Relaxed structures: Fm-3m Co2MnSn(111) on Fm-3m TaN(100)

3 cells of Co2MnSn(111) on 5 of TaN(100), with [10-1] along [001]; the film is strained by +4.6% and +0.6% in the plane and −2.9% along its normal. The learned potential PET-MAD placed the film on the substrate, for up to three pairs of terminations. DFT then relaxed up to 6 Å on each side of the interface, with the rest of the substrate held and the rest of the film rigid, and the same atoms of each slab alone.

The interface (24 Co, 12 Mn, 30 N, 12 Sn and 30 Ta atoms), relaxed in r2SCAN+rVV10:
108
Lattice="3.1032 3.1032 0 -9.3095 6.2063 0 0 0 40.32" pbc="T T F"
N -3.381 3.003 7.224
N -0.277 3.003 7.224
N 2.826 3.003 7.224
N -6.484 6.106 7.224
N -3.381 6.106 7.224
Ta -1.831 1.448 7.585
Ta 1.273 1.448 7.585
Ta -4.934 4.551 7.585
Ta -1.831 4.551 7.585
Ta -4.934 7.654 7.585
Ta -3.341 3.025 9.511
Ta -0.238 3.025 9.511
Ta 2.865 3.025 9.511
Ta -6.444 6.128 9.511
Ta -3.341 6.128 9.511
N -1.789 1.476 9.762
N 1.314 1.476 9.762
N -4.892 4.58 9.762
N -1.789 4.58 9.762
N -4.892 7.683 9.762
N -3.404 3.011 11.765
N -0.301 3.011 11.765
N 2.802 3.011 11.765
N -6.507 6.114 11.765
N -3.404 6.114 11.765
Ta -1.844 1.462 11.977
Ta 1.259 1.462 11.977
Ta -4.947 4.565 11.977
Ta -1.844 4.565 11.977
Ta -4.947 7.668 11.977
Ta -3.449 3.112 13.924
Ta 2.602 3.062 13.966
Ta -6.409 5.932 13.994
N -8.03 7.472 14.03
N -1.813 1.713 14.124
Ta -0.112 3.068 14.093
Ta -3.305 6.24 14.06
N -5.082 7.709 14.079
N -1.795 4.57 14.2
N -4.787 4.646 14.332
Ta 1.339 1.496 16.119
N 2.828 3.091 16.127
N -6.435 6.138 16.18
Ta -4.81 7.64 16.234
Ta -1.988 1.532 16.265
N -3.395 3.224 16.324
N -0.267 2.947 16.36
Ta -1.69 4.624 16.407
N -3.296 6.118 16.397
Ta -4.969 4.621 16.656
N 1.317 1.467 18.183
Ta 2.833 3.039 18.299
N -4.97 7.761 18.279
N -1.755 1.448 18.391
Ta -3.227 2.908 18.533
N -1.725 4.513 18.527
N -4.915 4.618 18.659
Ta -0.139 2.928 18.88
Ta -3.706 6.509 19.154
Ta -7.224 6.9 19.901
Co -1.489 4.281 20.419
Co -5.544 5.237 20.456
Co 2.711 3.183 20.704
Mn -3.831 3.516 21.34
Mn -4.895 7.681 21.427
Mn 0.278 2.505 21.477
Co -3.192 5.984 21.856
Co -2.12 1.804 22.013
Co -7.328 7.006 22.287
Sn -1.463 4.248 23
Sn -5.552 5.24 23.04
Sn 2.67 3.214 23.194
Co 0.267 2.516 23.927
Co -3.837 3.52 23.872
Co -4.878 7.67 23.9
Mn -2.137 1.822 24.722
Mn -3.155 5.944 24.707
Mn -7.281 6.966 24.816
Co -1.43 4.219 25.561
Co -5.559 5.245 25.592
Co 2.704 3.19 25.668
Sn 0.31 2.479 26.465
Sn -3.828 3.514 26.465
Sn -4.862 7.651 26.465
Co -2.104 1.79 27.298
Co -3.138 5.927 27.298
Co -7.276 6.962 27.298
Mn 2.723 3.169 28.13
Mn -1.414 4.203 28.13
Mn -5.552 5.238 28.13
Co 0.31 2.479 28.962
Co -3.828 3.514 28.962
Co -4.862 7.651 28.962
Sn -2.104 1.79 29.794
Sn -3.138 5.927 29.794
Sn -7.276 6.962 29.794
Co 2.723 3.169 30.627
Co -1.414 4.203 30.627
Co -5.552 5.238 30.627
Mn 0.31 2.479 31.459
Mn -3.828 3.514 31.459
Mn -4.862 7.651 31.459
Co -2.104 1.79 32.291
Co -3.138 5.927 32.291
Co -7.276 6.962 32.291
Sn 2.723 3.169 33.124
Sn -1.414 4.203 33.124
Sn -5.552 5.238 33.124

The slab of Fm-3m TaN(100) alone (30 N and 30 Ta atoms), relaxed in r2SCAN+rVV10:
60
Lattice="3.1032 3.1032 0 -9.3095 6.2063 0 0 0 25.6" pbc="T T F"
N -3.381 3.003 7.037
N -0.277 3.003 7.037
N 2.826 3.003 7.037
N -6.484 6.106 7.037
N -3.381 6.106 7.037
Ta -1.831 1.448 7.398
Ta 1.273 1.448 7.398
Ta -4.934 4.551 7.398
Ta -1.831 4.551 7.398
Ta -4.934 7.654 7.398
Ta -3.341 3.025 9.324
Ta -0.238 3.025 9.324
Ta 2.865 3.025 9.324
Ta -6.444 6.128 9.324
Ta -3.341 6.128 9.324
N -1.789 1.476 9.575
N 1.314 1.476 9.575
N -4.892 4.58 9.575
N -1.789 4.58 9.575
N -4.892 7.683 9.575
N -3.404 3.011 11.578
N -0.301 3.011 11.578
N 2.802 3.011 11.578
N -6.507 6.114 11.578
N -3.404 6.114 11.578
Ta -1.844 1.462 11.79
Ta 1.259 1.462 11.79
Ta -4.947 4.565 11.79
Ta -1.844 4.565 11.79
Ta -4.947 7.668 11.79
Ta -6.179 6.29 13.749
Ta 0.02 0.083 13.753
Ta -3.081 3.187 13.752
Ta 0.025 3.187 13.751
Ta -3.078 6.288 13.754
N -1.539 1.631 14.046
N 1.565 1.626 14.042
N -4.64 4.733 14.043
N -1.537 4.729 14.046
N -4.64 7.837 14.044
N -3.159 3.138 16.028
N -0.049 3.133 16.031
N 3.035 3.127 16.026
N -6.25 6.246 16.025
N -3.164 6.237 16.029
Ta -1.607 1.593 16.247
Ta 1.487 1.572 16.246
Ta -4.72 4.69 16.245
Ta -1.609 4.695 16.246
Ta -4.708 7.812 16.247
Ta 0.033 0.138 18.169
Ta -3.063 3.235 18.169
Ta 0.027 3.247 18.169
Ta -6.175 6.332 18.168
Ta -3.061 6.335 18.169
N -1.525 1.678 18.571
N 1.574 1.679 18.557
N -4.629 4.779 18.562
N -1.526 4.784 18.575
N -4.634 7.879 18.567

The strained slab of Fm-3m Co2MnSn(111) alone (24 Co, 12 Mn and 12 Sn atoms), relaxed in r2SCAN+rVV10:
48
Lattice="3.1032 3.1032 0 -9.3095 6.2063 0 0 0 25.6" pbc="T T F"
Co 2.401 3.402 6.528
Co -1.406 4.264 6.514
Co -5.897 4.85 6.552
Mn -5.24 7.531 7.281
Mn 0.237 2.479 7.415
Mn -3.79 3.538 7.35
Co -2.109 1.738 7.921
Co -3.226 6.038 7.875
Co -7.519 6.794 8.009
Sn -1.488 4.191 9.007
Sn -5.602 5.218 9.032
Sn 2.57 3.033 9.054
Co 0.188 2.378 9.847
Co -3.878 3.46 9.825
Co -4.933 7.583 9.812
Mn -2.187 1.715 10.66
Mn -3.198 5.873 10.65
Mn -7.376 6.863 10.667
Co -1.496 4.123 11.53
Co -5.624 5.163 11.542
Co 2.64 3.088 11.552
Sn 0.244 2.386 12.384
Sn -3.893 3.421 12.384
Sn -4.928 7.558 12.384
Co -2.169 1.697 13.216
Co -3.204 5.834 13.216
Co -7.341 6.869 13.216
Mn 2.658 3.076 14.048
Mn -1.48 4.11 14.048
Mn -5.617 5.145 14.048
Co 0.244 2.386 14.881
Co -3.893 3.421 14.881
Co -4.928 7.558 14.881
Sn -2.169 1.697 15.713
Sn -3.204 5.834 15.713
Sn -7.341 6.869 15.713
Co 2.658 3.076 16.545
Co -1.48 4.11 16.545
Co -5.617 5.145 16.545
Mn 0.244 2.386 17.378
Mn -3.893 3.421 17.378
Mn -4.928 7.558 17.378
Co -2.169 1.697 18.21
Co -3.204 5.834 18.21
Co -7.341 6.869 18.21
Sn 2.658 3.076 19.042
Sn -1.48 4.11 19.042
Sn -5.617 5.145 19.042
